Relaxed structures from a DFT study of Ti on an inner site of S in free-standing monolayer TiS3

They can include metastable forms and reference structures, such as a clean host or a free molecule. Learned potentials proposed many of the starting structures, and made any amorphous part.

A slab (S143Ti49, charge +1, net moment 5 μB), relaxed in HSE06:
192
Lattice="20.373 0 0 0 20.0266 0 0 0 22" pbc="T T F"
S 3.538 1.466 7.995
S 3.532 3.505 7.978
S 6.881 1.476 8.08
S 10.238 1.476 8.115
S 13.621 1.48 8.14
S 20.344 1.481 8.099
S 6.883 3.503 8.077
S 10.239 3.501 8.112
S 13.619 3.505 8.14
S 20.337 3.515 8.132
S 6.758 6.509 8.098
S 10.183 6.498 8.104
S 13.593 6.492 8.124
S 3.408 8.515 8.085
S 6.801 8.533 8.121
S 10.194 8.523 8.117
S 13.586 8.516 8.133
S 20.321 8.521 8.103
S 3.395 11.498 8.128
S 6.789 11.497 8.127
S 10.187 11.5 8.126
S 13.583 11.499 8.132
S 16.975 11.497 8.137
S 20.367 11.5 8.132
S 3.393 13.521 8.133
S 6.786 13.521 8.128
S 10.185 13.523 8.127
S 13.582 13.523 8.132
S 16.975 13.521 8.135
S 20.367 13.524 8.139
S 3.424 16.505 8.085
S 6.814 16.488 8.132
S 10.201 16.498 8.129
S 13.593 16.502 8.141
S 20.333 16.509 8.097
S 6.759 18.511 8.117
S 10.181 18.522 8.12
S 13.597 18.526 8.129
S 16.981 1.478 8.157
S 16.979 3.506 8.156
S 3.315 6.496 8.22
S 17.007 6.487 8.159
S 16.963 8.51 8.153
S 16.969 16.504 8.159
S 3.323 18.523 8.245
S 17.017 18.528 8.157
S 0.04 6.501 8.253
S 0.056 18.525 8.279
Ti 1.81 2.483 9.385
Ti 5.192 2.485 9.518
Ti 8.542 2.487 9.597
Ti 11.904 2.49 9.612
Ti 15.269 2.492 9.649
Ti 18.62 2.488 9.603
Ti 5.102 7.521 9.603
Ti 8.496 7.508 9.592
Ti 11.884 7.505 9.604
Ti 15.272 7.499 9.627
Ti 1.686 7.672 9.643
Ti 1.697 12.508 9.61
Ti 5.098 12.509 9.616
Ti 8.491 12.51 9.611
Ti 11.883 12.511 9.614
Ti 15.274 12.511 9.621
Ti 18.665 12.51 9.623
Ti 5.109 17.5 9.618
Ti 8.495 17.515 9.609
Ti 11.887 17.515 9.612
Ti 15.278 17.52 9.632
Ti 18.659 7.521 9.652
Ti 1.706 17.338 9.658
Ti 18.669 17.495 9.654
S 15.282 0.003 10.53
S 5.113 5.008 10.453
S 8.501 5.003 10.471
S 11.883 5 10.492
S 15.27 4.991 10.523
S 1.697 10.044 10.512
S 5.086 9.999 10.511
S 8.487 10.003 10.503
S 11.883 10.005 10.507
S 15.277 10.004 10.517
S 18.667 10.014 10.523
S 1.699 14.962 10.513
S 5.092 15.002 10.511
S 8.49 15.009 10.508
S 11.886 15.011 10.512
S 15.281 15.014 10.521
S 18.672 15.003 10.525
S 5.158 20.024 10.474
S 8.52 20.013 10.498
S 11.903 20.018 10.503
S 18.682 0.048 10.587
S 18.681 4.947 10.59
S 1.582 0.38 10.716
S 1.568 4.599 10.722
S 6.825 2.503 11.337
S 3.602 2.518 11.425
S 10.213 2.499 11.366
S 13.597 2.499 11.393
S 17.034 2.5 11.415
S 3.37 7.473 11.358
S 6.793 7.498 11.354
S 10.182 7.503 11.357
S 13.572 7.503 11.373
S 16.968 7.497 11.396
S 0.005 7.551 11.4
S 3.397 12.502 11.375
S 6.792 12.503 11.371
S 10.185 12.506 11.37
S 13.578 12.508 11.376
S 16.972 12.509 11.383
S 20.37 12.505 11.38
S 0.015 17.466 11.401
S 3.384 17.516 11.376
S 6.787 17.509 11.371
S 10.187 17.508 11.367
S 13.58 17.513 11.379
S 16.978 17.522 11.398
Ti 1.339 2.461 11.994
Ti 3.508 4.933 12.225
Ti 6.84 4.983 12.23
Ti 10.194 4.991 12.247
Ti 3.521 0.014 12.327
Ti 13.564 -0.002 12.277
Ti 13.556 4.997 12.27
Ti 16.924 5.014 12.309
Ti 3.397 10.014 12.277
Ti 6.795 10.004 12.262
Ti 10.185 10.005 12.263
Ti 13.575 10.008 12.271
Ti 16.965 10.014 12.28
Ti 20.363 10.026 12.285
Ti 3.404 15.001 12.275
Ti 6.796 15.011 12.267
Ti 10.187 15.014 12.268
Ti 13.578 15.014 12.275
Ti 16.971 15.009 12.282
Ti 20.369 14.991 12.288
Ti 6.783 20.008 12.267
Ti 10.185 20.016 12.256
Ti 16.947 20.02 12.311
Ti 20.312 19.827 12.438
Ti 20.267 5.202 12.453
S 8.514 1 13.74
S 8.473 3.979 13.738
S 1.882 5.949 13.725
S 5.188 6.015 13.7
S 8.515 6.005 13.72
S 11.861 6.013 13.739
S 8.483 8.99 13.749
S 18.675 8.993 13.744
S 5.1 11.018 13.748
S 8.487 11.014 13.748
S 1.702 16.021 13.743
S 5.089 16.024 13.746
S 8.524 19.006 13.741
S 11.872 19.004 13.746
S 11.888 1 13.764
S 15.279 0.999 13.791
S 18.676 1.006 13.779
S 5.081 3.994 13.765
S 11.858 3.988 13.756
S 15.235 3.995 13.776
S 18.581 3.993 13.775
S 15.203 6.02 13.765
S 1.687 8.996 13.752
S 5.084 8.994 13.756
S 11.878 8.994 13.755
S 15.277 8.999 13.764
S 1.707 11.02 13.768
S 11.875 11.018 13.751
S 15.267 11.023 13.76
S 18.667 11.017 13.78
S 1.704 13.997 13.775
S 5.1 14 13.759
S 8.49 14 13.752
S 11.88 14 13.754
S 15.27 13.998 13.761
S 18.665 13.998 13.777
S 8.485 16.024 13.754
S 11.882 16.024 13.76
S 15.284 16.022 13.768
S 18.688 16.022 13.753
S 1.751 19.033 13.818
S 5.198 18.998 13.837
S 15.21 19.003 13.762
S 5.19 0.993 13.851
S 18.524 6.027 13.949
S 18.514 19.003 13.911
S 1.71 1.043 14.022
S 1.506 3.955 14.01

A slab (S143Ti49, charge +1, net moment 1 μB), relaxed in HSE06:
192
Lattice="20.373 0 0 0 20.0266 0 0 0 22" pbc="T T F"
S 3.521 1.477 8.025
S 3.521 3.512 8.025
S 6.875 1.481 8.107
S 10.237 1.482 8.143
S 20.329 1.478 8.103
S 6.875 3.508 8.107
S 10.236 3.507 8.143
S 20.329 3.51 8.103
S 6.756 6.502 8.142
S 10.181 6.496 8.142
S 3.415 8.514 8.125
S 20.331 8.516 8.126
S 3.415 16.501 8.125
S 20.331 16.499 8.126
S 6.756 18.514 8.142
S 10.182 18.52 8.142
S 13.621 1.482 8.169
S 16.989 1.481 8.183
S 13.62 3.507 8.169
S 16.989 3.508 8.183
S 3.317 6.494 8.25
S 13.592 6.49 8.157
S 17.005 6.488 8.18
S 6.801 8.525 8.161
S 10.194 8.52 8.156
S 13.587 8.514 8.166
S 16.965 8.512 8.182
S 3.394 11.496 8.165
S 6.785 11.496 8.163
S 10.183 11.496 8.16
S 13.58 11.496 8.163
S 16.974 11.496 8.166
S 20.368 11.496 8.168
S 3.394 13.519 8.165
S 6.785 13.519 8.163
S 10.183 13.519 8.16
S 13.58 13.52 8.163
S 16.974 13.52 8.166
S 20.368 13.519 8.167
S 6.801 16.491 8.161
S 10.194 16.496 8.155
S 13.588 16.502 8.166
S 16.965 16.503 8.182
S 3.318 18.521 8.249
S 13.592 18.526 8.157
S 17.005 18.527 8.179
S 0.041 6.496 8.28
S 0.041 18.519 8.279
Ti 1.749 2.494 9.418
Ti 5.173 2.494 9.537
Ti 8.542 2.494 9.622
Ti 11.914 2.494 9.64
Ti 18.671 2.494 9.638
Ti 5.096 7.513 9.644
Ti 8.495 7.503 9.631
Ti 11.887 7.501 9.639
Ti 1.695 12.508 9.644
Ti 8.489 12.508 9.645
Ti 11.882 12.508 9.646
Ti 5.097 17.502 9.643
Ti 8.495 17.513 9.631
Ti 11.888 17.514 9.639
Ti 15.294 2.495 9.668
Ti 15.277 7.496 9.657
Ti 18.662 7.518 9.675
Ti 1.685 7.662 9.676
Ti 5.094 12.508 9.651
Ti 15.274 12.508 9.651
Ti 18.664 12.508 9.654
Ti 1.686 17.354 9.675
Ti 15.277 17.519 9.657
Ti 18.662 17.498 9.674
S 5.098 4.999 10.509
S 8.5 5 10.512
S 11.889 4.998 10.528
S 1.698 10.043 10.546
S 5.086 10 10.548
S 8.486 10.003 10.539
S 11.883 10.004 10.541
S 15.277 10.004 10.548
S 1.698 14.973 10.545
S 5.086 15.015 10.548
S 8.486 15.012 10.539
S 11.883 15.012 10.541
S 15.277 15.012 10.548
S 5.099 20.016 10.509
S 8.501 20.015 10.512
S 11.889 20.017 10.528
S 18.688 0.02 10.599
S 15.281 4.992 10.553
S 18.688 4.969 10.6
S 18.669 10.016 10.553
S 18.669 15 10.553
S 15.282 20.024 10.554
S 1.603 0.367 10.719
S 1.602 4.62 10.72
S 3.588 2.494 11.448
S 6.819 2.494 11.361
S 10.21 2.494 11.393
S 13.599 2.494 11.416
S 17.034 2.495 11.439
S 3.371 7.477 11.397
S 6.792 7.494 11.393
S 10.184 7.5 11.393
S 13.577 7.501 11.406
S 16.974 7.5 11.424
S 0.009 7.554 11.422
S 3.395 12.508 11.41
S 6.79 12.508 11.405
S 10.183 12.508 11.403
S 13.577 12.508 11.407
S 16.971 12.508 11.413
S 20.368 12.508 11.411
S 0.009 17.461 11.422
S 3.372 17.538 11.397
S 6.792 17.521 11.392
S 10.185 17.515 11.393
S 13.577 17.514 11.406
S 16.974 17.515 11.424
Ti 1.346 2.494 12.022
Ti 3.464 0.036 12.295
Ti 6.827 -0.001 12.27
Ti 3.464 4.952 12.295
Ti 6.827 4.989 12.27
Ti 10.199 4.993 12.282
Ti 13.573 4.993 12.301
Ti 16.949 5.01 12.333
Ti 3.395 10.013 12.313
Ti 6.794 10.004 12.299
Ti 10.187 10.003 12.297
Ti 13.577 10.005 12.304
Ti 16.968 10.01 12.31
Ti 20.364 10.024 12.317
Ti 3.395 15.003 12.313
Ti 6.794 15.011 12.299
Ti 10.187 15.012 12.297
Ti 13.578 15.011 12.304
Ti 16.968 15.005 12.31
Ti 20.364 14.991 12.316
Ti 10.2 20.022 12.282
Ti 13.574 20.022 12.301
Ti 16.95 20.006 12.333
Ti 20.29 5.176 12.423
Ti 20.291 19.839 12.422
S 5.099 0.991 13.803
S 8.484 1.008 13.769
S 11.875 1.003 13.787
S 15.268 0.996 13.806
S 18.647 1.005 13.772
S 5.098 3.997 13.804
S 8.484 3.981 13.768
S 11.874 3.986 13.787
S 15.267 3.993 13.806
S 18.644 3.985 13.774
S 1.832 5.985 13.769
S 5.168 6.018 13.752
S 8.509 6.005 13.758
S 11.867 6.011 13.772
S 15.217 6.017 13.792
S 1.69 8.993 13.785
S 5.086 8.994 13.79
S 8.484 8.99 13.784
S 11.88 8.992 13.788
S 15.279 8.996 13.795
S 18.678 8.991 13.777
S 1.703 11.021 13.801
S 5.098 11.017 13.786
S 8.488 11.014 13.783
S 11.877 11.016 13.784
S 15.268 11.02 13.791
S 18.665 11.016 13.809
S 1.703 13.994 13.801
S 5.098 13.998 13.786
S 8.488 14.001 13.783
S 11.877 13.999 13.784
S 15.269 13.996 13.791
S 18.666 14 13.809
S 1.69 16.022 13.785
S 5.086 16.022 13.79
S 8.484 16.025 13.784
S 11.88 16.023 13.788
S 15.28 16.019 13.795
S 18.678 16.024 13.777
S 1.832 19.029 13.768
S 5.169 18.997 13.752
S 8.509 19.01 13.758
S 11.868 19.005 13.772
S 15.218 18.999 13.792
S 18.548 6.019 13.949
S 18.549 18.998 13.949
S 1.621 1.054 13.975
S 1.618 3.934 13.975

A slab (S143Ti49, net moment 2 μB), relaxed in HSE06:
192
Lattice="20.373 0 0 0 20.0266 0 0 0 22" pbc="T T F"
S 3.522 1.477 8.022
S 3.521 3.512 8.023
S 6.877 1.48 8.103
S 10.238 1.481 8.141
S 20.332 1.477 8.106
S 6.876 3.508 8.103
S 10.238 3.507 8.141
S 20.332 3.511 8.103
S 6.756 6.5 8.14
S 10.181 6.495 8.14
S 3.415 8.513 8.123
S 20.332 8.514 8.126
S 3.416 16.502 8.123
S 20.333 16.501 8.125
S 6.757 18.515 8.14
S 10.182 18.521 8.14
S 13.622 1.482 8.169
S 16.991 1.481 8.184
S 13.622 3.507 8.169
S 16.991 3.509 8.185
S 3.318 6.492 8.249
S 13.592 6.488 8.156
S 17.005 6.487 8.179
S 6.802 8.524 8.157
S 10.195 8.519 8.153
S 13.589 8.513 8.164
S 16.966 8.512 8.182
S 3.394 11.495 8.163
S 6.786 11.495 8.161
S 10.184 11.495 8.158
S 13.581 11.495 8.162
S 16.975 11.495 8.166
S 20.369 11.495 8.167
S 3.395 13.52 8.163
S 6.786 13.52 8.161
S 10.184 13.52 8.158
S 13.581 13.52 8.162
S 16.975 13.52 8.166
S 20.369 13.52 8.167
S 6.803 16.491 8.157
S 10.196 16.496 8.152
S 13.59 16.502 8.165
S 16.967 16.503 8.182
S 3.319 18.523 8.248
S 13.592 18.527 8.156
S 17.006 18.528 8.179
S 0.041 6.494 8.279
S 0.042 18.521 8.279
Ti 1.752 2.495 9.42
Ti 5.178 2.494 9.537
Ti 8.541 2.494 9.622
Ti 11.913 2.494 9.641
Ti 18.673 2.495 9.644
Ti 5.097 7.513 9.644
Ti 8.494 7.502 9.631
Ti 11.887 7.501 9.639
Ti 1.696 12.508 9.644
Ti 8.489 12.508 9.645
Ti 11.882 12.508 9.646
Ti 5.098 17.502 9.644
Ti 8.495 17.513 9.631
Ti 11.887 17.515 9.639
Ti 15.294 2.495 9.671
Ti 15.277 7.496 9.658
Ti 18.663 7.517 9.677
Ti 1.687 7.659 9.678
Ti 5.095 12.508 9.652
Ti 15.275 12.508 9.652
Ti 18.666 12.508 9.655
Ti 1.688 17.356 9.677
Ti 15.278 17.52 9.658
Ti 18.664 17.499 9.677
S 5.102 4.997 10.507
S 8.502 5.001 10.511
S 11.889 4.998 10.528
S 1.698 10.042 10.544
S 5.087 10.001 10.546
S 8.486 10.004 10.538
S 11.883 10.005 10.54
S 15.278 10.004 10.548
S 1.699 14.973 10.544
S 5.088 15.014 10.546
S 8.487 15.012 10.538
S 11.884 15.011 10.54
S 15.278 15.011 10.548
S 5.103 20.018 10.507
S 8.502 20.015 10.511
S 11.89 20.017 10.528
S 18.689 0.021 10.602
S 15.282 4.992 10.554
S 18.688 4.968 10.602
S 18.67 10.015 10.553
S 18.67 15 10.553
S 15.283 20.024 10.554
S 1.606 0.367 10.72
S 1.605 4.622 10.72
S 3.589 2.494 11.444
S 6.82 2.494 11.361
S 10.209 2.494 11.393
S 13.599 2.494 11.417
S 17.034 2.495 11.441
S 3.374 7.476 11.397
S 6.793 7.496 11.392
S 10.184 7.502 11.392
S 13.576 7.502 11.405
S 16.973 7.501 11.424
S 0.01 7.552 11.423
S 3.396 12.508 11.409
S 6.791 12.508 11.404
S 10.184 12.508 11.402
S 13.577 12.508 11.406
S 16.972 12.508 11.413
S 20.37 12.508 11.411
S 0.011 17.463 11.422
S 3.375 17.539 11.397
S 6.794 17.519 11.392
S 10.185 17.514 11.392
S 13.577 17.514 11.405
S 16.974 17.515 11.424
Ti 1.35 2.495 12.024
Ti 3.47 0.035 12.294
Ti 6.828 -0.001 12.269
Ti 3.47 4.953 12.294
Ti 6.827 4.989 12.269
Ti 10.197 4.993 12.281
Ti 13.57 4.993 12.3
Ti 16.947 5.011 12.333
Ti 3.397 10.011 12.309
Ti 6.794 10.003 12.296
Ti 10.186 10.003 12.294
Ti 13.577 10.004 12.301
Ti 16.969 10.01 12.308
Ti 20.366 10.023 12.314
Ti 3.397 15.004 12.309
Ti 6.794 15.012 12.296
Ti 10.187 15.012 12.294
Ti 13.578 15.011 12.301
Ti 16.969 15.006 12.308
Ti 20.366 14.993 12.314
Ti 10.197 20.023 12.281
Ti 13.572 20.023 12.3
Ti 16.949 20.006 12.333
Ti 20.291 5.173 12.421
Ti 20.293 19.843 12.42
S 5.102 0.993 13.805
S 8.486 1.008 13.77
S 11.876 1.003 13.787
S 15.269 0.996 13.809
S 18.648 1.006 13.774
S 5.099 3.995 13.805
S 8.485 3.98 13.77
S 11.875 3.986 13.788
S 15.267 3.993 13.809
S 18.643 3.986 13.778
S 1.831 5.983 13.77
S 5.17 6.018 13.755
S 8.509 6.005 13.761
S 11.866 6.011 13.773
S 15.215 6.018 13.794
S 1.692 8.991 13.783
S 5.088 8.992 13.789
S 8.485 8.989 13.783
S 11.88 8.992 13.787
S 15.28 8.995 13.795
S 18.679 8.991 13.778
S 1.704 11.019 13.801
S 5.098 11.017 13.785
S 8.488 11.014 13.782
S 11.877 11.017 13.784
S 15.269 11.02 13.79
S 18.667 11.016 13.808
S 1.704 13.995 13.8
S 5.098 13.998 13.786
S 8.488 14.001 13.782
S 11.878 13.999 13.784
S 15.269 13.995 13.79
S 18.667 14 13.809
S 1.693 16.023 13.785
S 5.088 16.023 13.789
S 8.485 16.026 13.783
S 11.881 16.024 13.787
S 15.28 16.02 13.795
S 18.679 16.026 13.777
S 1.83 19.029 13.77
S 5.17 18.997 13.756
S 8.51 19.01 13.76
S 11.867 19.005 13.773
S 15.217 18.998 13.793
S 18.548 6.02 13.95
S 18.55 18.998 13.95
S 1.622 1.055 13.976
S 1.614 3.933 13.978

A slab (S143Ti49, net moment 4 μB), relaxed in HSE06:
192
Lattice="20.373 0 0 0 20.0266 0 0 0 22" pbc="T T F"
S 3.521 1.477 8.018
S 3.521 3.511 8.018
S 6.872 1.48 8.108
S 10.236 1.481 8.143
S 20.334 1.479 8.103
S 6.872 3.508 8.108
S 10.236 3.507 8.143
S 20.334 3.51 8.103
S 6.755 6.501 8.144
S 10.182 6.496 8.142
S 3.415 8.515 8.129
S 20.332 8.516 8.132
S 3.414 16.501 8.13
S 20.332 16.501 8.134
S 6.754 18.514 8.145
S 10.181 18.52 8.143
S 13.623 1.482 8.172
S 16.988 1.48 8.184
S 13.622 3.507 8.173
S 16.988 3.508 8.184
S 13.595 6.489 8.16
S 17.011 6.485 8.19
S 6.801 8.525 8.162
S 10.196 8.521 8.157
S 13.591 8.514 8.17
S 16.969 8.51 8.189
S 3.395 11.496 8.168
S 6.786 11.496 8.166
S 10.185 11.496 8.163
S 13.582 11.496 8.167
S 16.976 11.496 8.171
S 20.37 11.496 8.172
S 3.396 13.521 8.168
S 6.787 13.52 8.166
S 10.185 13.52 8.163
S 13.582 13.521 8.167
S 16.975 13.521 8.171
S 20.369 13.521 8.172
S 6.801 16.491 8.162
S 10.196 16.495 8.157
S 13.591 16.502 8.17
S 16.97 16.506 8.19
S 13.595 18.527 8.161
S 17.011 18.531 8.192
S 0.043 6.496 8.292
S 3.317 6.495 8.254
S 0.042 18.521 8.294
S 3.316 18.521 8.255
Ti 1.763 2.495 9.441
Ti 5.166 2.494 9.54
Ti 8.538 2.494 9.624
Ti 11.911 2.494 9.643
Ti 18.668 2.495 9.629
Ti 5.096 7.514 9.649
Ti 8.494 7.503 9.634
Ti 11.888 7.501 9.643
Ti 5.096 17.502 9.65
Ti 8.494 17.513 9.634
Ti 11.887 17.515 9.643
Ti 15.291 2.494 9.677
Ti 15.28 7.495 9.665
Ti 18.667 7.519 9.687
Ti 1.69 7.664 9.685
Ti 1.698 12.509 9.65
Ti 5.096 12.508 9.657
Ti 8.49 12.508 9.65
Ti 11.883 12.508 9.651
Ti 15.275 12.508 9.658
Ti 18.666 12.508 9.661
Ti 1.689 17.353 9.686
Ti 15.279 17.521 9.666
Ti 18.667 17.497 9.689
S 5.094 4.995 10.511
S 8.5 5 10.512
S 11.888 4.998 10.53
S 8.487 10.003 10.542
S 11.885 10.004 10.545
S 8.487 15.013 10.543
S 11.884 15.012 10.545
S 5.093 20.02 10.512
S 8.499 20.015 10.513
S 11.888 20.018 10.53
S 15.283 0.001 10.56
S 18.699 0.032 10.624
S 15.283 4.989 10.56
S 18.699 4.958 10.622
S 1.701 10.046 10.551
S 5.088 10.001 10.552
S 15.279 10.003 10.554
S 18.67 10.017 10.559
S 1.7 14.971 10.552
S 5.088 15.015 10.553
S 15.279 15.013 10.554
S 18.67 14.999 10.56
S 1.585 0.362 10.735
S 1.585 4.625 10.734
S 6.819 2.494 11.362
S 10.209 2.494 11.394
S 13.598 2.495 11.42
S 17.042 2.495 11.442
S 3.376 7.476 11.404
S 6.793 7.494 11.395
S 10.185 7.5 11.395
S 13.577 7.5 11.409
S 16.975 7.497 11.432
S 0.012 7.567 11.434
S -0.002 12.508 11.417
S 3.398 12.508 11.415
S 6.792 12.508 11.409
S 10.184 12.508 11.407
S 13.578 12.508 11.411
S 16.972 12.508 11.419
S 0.011 17.449 11.436
S 3.376 17.54 11.405
S 6.793 17.521 11.396
S 10.184 17.516 11.395
S 13.576 17.516 11.41
S 16.974 17.519 11.433
S 3.582 2.494 11.453
Ti 1.331 2.494 12.021
Ti 3.468 0.038 12.301
Ti 6.827 0.002 12.27
Ti 3.469 4.95 12.3
Ti 6.827 4.987 12.269
Ti 10.196 4.992 12.282
Ti 13.569 4.991 12.302
Ti 16.949 5.005 12.339
Ti 3.399 10.013 12.316
Ti 6.795 10.003 12.301
Ti 10.187 10.003 12.299
Ti 13.578 10.004 12.306
Ti 16.97 10.01 12.314
Ti 20.367 10.028 12.322
Ti 3.398 15.002 12.317
Ti 6.795 15.012 12.302
Ti 10.187 15.013 12.299
Ti 13.578 15.012 12.307
Ti 16.969 15.005 12.315
Ti 20.367 14.988 12.323
Ti 10.195 20.024 12.282
Ti 13.568 20.025 12.303
Ti 16.948 20.011 12.34
Ti 20.302 5.226 12.471
Ti 20.302 19.791 12.474
S 5.098 0.993 13.811
S 8.483 1.01 13.771
S 11.872 1.004 13.791
S 15.264 0.999 13.812
S 18.642 1 13.801
S 5.099 3.995 13.81
S 8.484 3.98 13.772
S 11.873 3.985 13.79
S 15.266 3.991 13.812
S 18.645 3.988 13.797
S 1.855 5.985 13.803
S 5.175 6.017 13.754
S 8.508 6.005 13.76
S 11.863 6.01 13.774
S 15.209 6.015 13.794
S 1.693 8.994 13.789
S 5.089 8.993 13.795
S 8.486 8.989 13.788
S 11.881 8.991 13.792
S 15.281 8.995 13.801
S 18.681 8.992 13.783
S 1.706 11.022 13.81
S 5.101 11.017 13.792
S 8.489 11.014 13.787
S 11.878 11.016 13.789
S 15.268 11.02 13.796
S 18.666 11.017 13.817
S 1.706 13.995 13.812
S 5.101 13.997 13.792
S 8.489 14.002 13.788
S 11.877 13.999 13.789
S 15.268 13.996 13.797
S 18.665 13.998 13.818
S 1.693 16.023 13.789
S 5.089 16.022 13.797
S 8.486 16.027 13.788
S 11.881 16.024 13.793
S 15.281 16.021 13.802
S 18.681 16.023 13.785
S 1.855 19.032 13.805
S 5.175 18.998 13.755
S 8.508 19.011 13.761
S 11.863 19.005 13.774
S 15.208 19.001 13.795
S 1.615 1.06 13.982
S 1.618 3.93 13.98
S 18.526 6.021 13.976
S 18.525 18.994 13.976

A slab (S143Ti49, net moment 2 μB), relaxed in HSE06:
192
Lattice="20.373 0 0 0 20.0266 0 0 0 22" pbc="T T F"
S 16.804 1.479 8.01
S 16.81 3.518 8.012
S 0.066 1.479 8.102
S 0.063 3.518 8.113
S 0.05 8.519 8.133
S 16.95 8.513 8.128
S 0.042 16.495 8.146
S 16.956 16.498 8.141
S 3.4 1.491 8.227
S 6.758 1.489 8.226
S 10.136 1.491 8.201
S 13.487 1.499 8.158
S 3.394 3.52 8.237
S 6.754 3.515 8.227
S 10.136 3.517 8.201
S 13.492 3.525 8.168
S 3.371 6.484 8.221
S 6.783 6.486 8.208
S 10.191 6.49 8.194
S 13.612 6.491 8.183
S 3.418 8.511 8.217
S 6.789 8.511 8.218
S 10.176 8.514 8.208
S 13.561 8.517 8.194
S 0 11.491 8.184
S 3.396 11.486 8.199
S 6.788 11.491 8.199
S 10.183 11.49 8.194
S 13.582 11.485 8.192
S 16.977 11.49 8.181
S 0.005 13.515 8.175
S 3.402 13.512 8.191
S 6.79 13.515 8.201
S 10.182 13.515 8.195
S 13.576 13.51 8.182
S 16.973 13.514 8.168
S 3.409 16.504 8.215
S 6.783 16.505 8.206
S 10.173 16.5 8.192
S 13.563 16.491 8.186
S 3.366 18.53 8.217
S 6.776 18.53 8.199
S 10.185 18.525 8.18
S 13.607 18.517 8.168
S 17.056 6.492 8.265
S 20.339 6.498 8.298
S 17.051 18.519 8.263
S 20.333 18.516 8.303
Ti 18.597 2.492 9.354
Ti 15.208 2.505 9.586
Ti 1.714 2.501 9.667
Ti 5.086 2.503 9.727
Ti 8.465 2.503 9.7
Ti 11.839 2.507 9.682
Ti 1.704 7.53 9.701
Ti 5.092 7.495 9.705
Ti 8.487 7.498 9.694
Ti 11.885 7.498 9.68
Ti 15.283 7.514 9.667
Ti 18.686 7.672 9.68
Ti 1.694 12.505 9.676
Ti 5.089 12.502 9.687
Ti 8.487 12.502 9.684
Ti 11.886 12.501 9.677
Ti 15.285 12.505 9.67
Ti 18.674 12.507 9.663
Ti 18.682 17.353 9.697
Ti 1.702 17.489 9.705
Ti 5.09 17.52 9.698
Ti 8.483 17.517 9.681
Ti 11.879 17.514 9.666
Ti 15.276 17.5 9.663
S 15.277 20.017 10.528
S 1.675 0.033 10.638
S 5.089 0.004 10.598
S 5.088 4.991 10.609
S 8.487 4.998 10.592
S 11.886 5.002 10.574
S 15.338 5.004 10.589
S 1.684 10.011 10.597
S 5.091 10.001 10.591
S 8.486 10.001 10.586
S 11.883 10 10.578
S 15.298 9.999 10.587
S 18.672 10.028 10.559
S 1.699 14.997 10.577
S 5.091 15.014 10.582
S 8.485 15.014 10.576
S 11.882 15.014 10.567
S 15.283 15.013 10.565
S 18.671 14.968 10.555
S 8.483 20.021 10.577
S 11.873 20.02 10.553
S 18.798 0.336 10.708
S 18.797 4.64 10.729
S 1.637 4.945 10.674
S 10.165 2.497 11.45
S 13.568 2.5 11.408
S 16.819 2.468 11.45
S 10.193 7.499 11.442
S 13.597 7.494 11.427
S 16.994 7.494 11.396
S 20.369 7.556 11.426
S 0 12.509 11.417
S 3.39 12.507 11.44
S 6.79 12.508 11.441
S 10.188 12.509 11.435
S 13.586 12.508 11.427
S 16.973 12.512 11.413
S 20.359 17.448 11.444
S 6.791 17.518 11.444
S 10.188 17.517 11.429
S 13.585 17.522 11.418
S 16.995 17.535 11.407
S 3.321 2.497 11.481
S 6.771 2.496 11.473
S 3.384 7.495 11.457
S 6.791 7.498 11.454
S 3.388 17.52 11.456
Ti 19.06 2.462 11.988
Ti 13.559 0 12.298
Ti 16.927 0.03 12.305
Ti 10.194 4.996 12.34
Ti 13.607 5.006 12.314
Ti 3.369 10.006 12.341
Ti 6.784 10.007 12.344
Ti 10.192 10.006 12.336
Ti 13.606 10.003 12.326
Ti 3.388 14.999 12.336
Ti 6.788 15.01 12.335
Ti 10.188 15.011 12.326
Ti 13.587 15.004 12.318
Ti 16.989 14.966 12.335
Ti 20.358 14.96 12.345
Ti 6.797 20.024 12.345
Ti 10.18 20.023 12.326
Ti 3.384 5.012 12.37
Ti 6.794 4.996 12.357
Ti 17.054 5.079 12.437
Ti 17.037 9.962 12.398
Ti 20.306 9.974 12.403
Ti 3.41 20.013 12.367
Ti 20.336 5.239 12.539
Ti 0.051 19.805 12.465
S 18.624 6.481 13.743
S 18.671 11.133 13.701
S 1.699 1.017 13.794
S 8.497 1.001 13.832
S 11.895 1.007 13.805
S 15.281 1.002 13.804
S 18.79 3.858 13.85
S 5.076 3.995 13.849
S 8.501 3.991 13.845
S 11.931 3.989 13.816
S 15.353 4.037 13.85
S 5.142 6.018 13.838
S 8.51 6.015 13.823
S 11.886 6.012 13.805
S 15.227 6.055 13.824
S 18.649 8.723 13.79
S 1.689 8.994 13.847
S 5.082 8.995 13.827
S 8.488 8.997 13.828
S 11.887 8.993 13.815
S 15.264 8.989 13.845
S 1.681 11.015 13.829
S 5.086 11.019 13.827
S 8.493 11.021 13.823
S 11.899 11.016 13.816
S 15.297 11.01 13.814
S 18.667 13.928 13.817
S 1.707 13.991 13.843
S 5.1 13.991 13.817
S 8.493 13.998 13.814
S 11.883 13.998 13.807
S 15.267 13.986 13.813
S 1.675 16.015 13.795
S 5.08 16.015 13.827
S 8.49 16.022 13.82
S 11.894 16.022 13.809
S 15.294 16.01 13.801
S 18.668 16.006 13.783
S 5.148 18.997 13.826
S 8.508 19.002 13.814
S 11.878 19.008 13.793
S 15.227 19.005 13.777
S 18.547 18.964 13.77
S 5.092 0.995 13.85
S 1.671 4.034 13.862
S 18.725 1.01 13.99
S 1.817 6.06 13.952
S 1.817 19.012 13.988
